Relaxed structures from a DFT study of Si vacancy in OsSi (Pm-3m)

They can include metastable forms and reference structures, such as a clean host or a free molecule. Learned potentials proposed many of the starting structures, and made any amorphous part.

A periodic cell (Os54Si53), relaxed in r2SCAN:
107
Lattice="8.8077 8.8077 0 8.8077 0 8.8077 8.8077 0 -8.8077" pbc="T T T"
Si 13.206 4.398 -7.34
Si 16.154 7.346 -7.34
Os 14.68 5.872 -5.872
Os 11.773 2.965 -5.843
Os 17.587 8.778 -5.843
Si 10.276 1.468 -4.505
Si 7.346 1.468 -4.41
Si 13.206 1.468 -4.41
Si 10.276 4.398 -4.41
Si 13.194 4.386 -4.422
Si 16.147 4.405 -4.404
Si 13.213 7.339 -4.404
Si 19.084 7.346 -4.41
Si 16.166 7.358 -4.422
Os 5.872 0 -2.936
Os 8.813 0.005 -2.924
Os 11.738 0.005 -2.924
Os 5.872 2.936 -2.936
Os 8.814 2.931 -2.925
Os 11.739 2.931 -2.924
Os 14.68 2.936 -2.936
Os 8.809 5.872 -2.936
Os 11.744 5.872 -2.936
Os 14.68 5.872 -2.936
Os 17.616 5.872 -2.936
Si 4.398 1.468 -1.462
Si 7.342 1.468 -1.467
Si 10.276 1.468 -1.475
Si 13.211 1.468 -1.467
Si 16.154 1.468 -1.462
Si 7.34 4.405 -1.469
Si 10.276 4.403 -1.467
Si 13.213 4.405 -1.469
Si 16.166 4.386 -1.45
Si 19.084 4.398 -1.462
Si 10.276 7.346 -1.462
Si 16.147 7.339 -1.469
Si 19.084 7.341 -1.467
Si 22.02 7.339 -1.469
Si 13.194 7.358 -1.45
Os 5.884 0.005 0.005
Os 8.813 0.005 0.005
Os 11.739 0.005 0.004
Os 14.668 0.005 0.005
Os 5.884 2.931 0.005
Os 8.813 2.932 0.004
Os 11.74 2.932 0.005
Os 14.668 2.931 0.005
Os 17.587 2.966 -0.029
Os 5.872 5.872 0
Os 8.813 5.86 0.005
Os 11.739 5.86 0.005
Os 14.68 5.872 0
Os 17.621 5.884 0.005
Os 20.546 5.884 0.005
Os 11.773 8.779 -0.029
Si 4.304 1.468 1.468
Si 7.333 1.468 1.468
Si 10.276 1.468 1.468
Si 13.219 1.468 1.468
Si 16.249 1.468 1.468
Si 19.084 4.303 1.468
Si 7.342 4.403 1.468
Si 10.276 4.411 1.468
Si 13.211 4.403 1.468
Si 16.154 4.398 1.468
Si 13.206 7.346 1.468
Si 16.149 7.341 1.468
Si 19.084 7.333 1.468
Si 22.018 7.341 1.468
Si 10.276 7.441 1.468
Os 5.885 0.006 2.93
Os 8.813 0.004 2.931
Os 11.74 0.005 2.931
Os 14.669 0.006 2.93
Os 5.883 2.931 2.93
Os 8.812 2.931 2.931
Os 11.739 2.931 2.931
Os 14.668 2.931 2.931
Os 8.813 5.86 2.93
Os 11.739 5.86 2.93
Os 14.68 5.872 2.935
Os 17.621 5.883 2.931
Os 20.547 5.884 2.93
Os 17.586 2.965 2.965
Os 11.773 8.779 2.965
Si 7.342 1.468 4.402
Si 10.276 1.468 4.41
Si 13.211 1.468 4.402
Si 10.276 4.403 4.402
Si 13.213 4.404 4.404
Si 16.166 4.386 4.386
Si 16.147 7.339 4.404
Si 19.084 7.341 4.402
Si 13.194 7.358 4.386
Os 5.872 0.001 5.872
Os 8.813 0.005 5.86
Os 11.738 0.005 5.86
Os 8.814 2.931 5.86
Os 11.739 2.931 5.86
Os 11.744 5.872 5.872
Os 14.68 5.872 5.872
Si 10.276 1.468 7.44
Si 13.194 4.386 7.357
Si 16.166 7.358 7.357
Os 11.773 2.965 8.779
Os 17.587 8.779 8.778
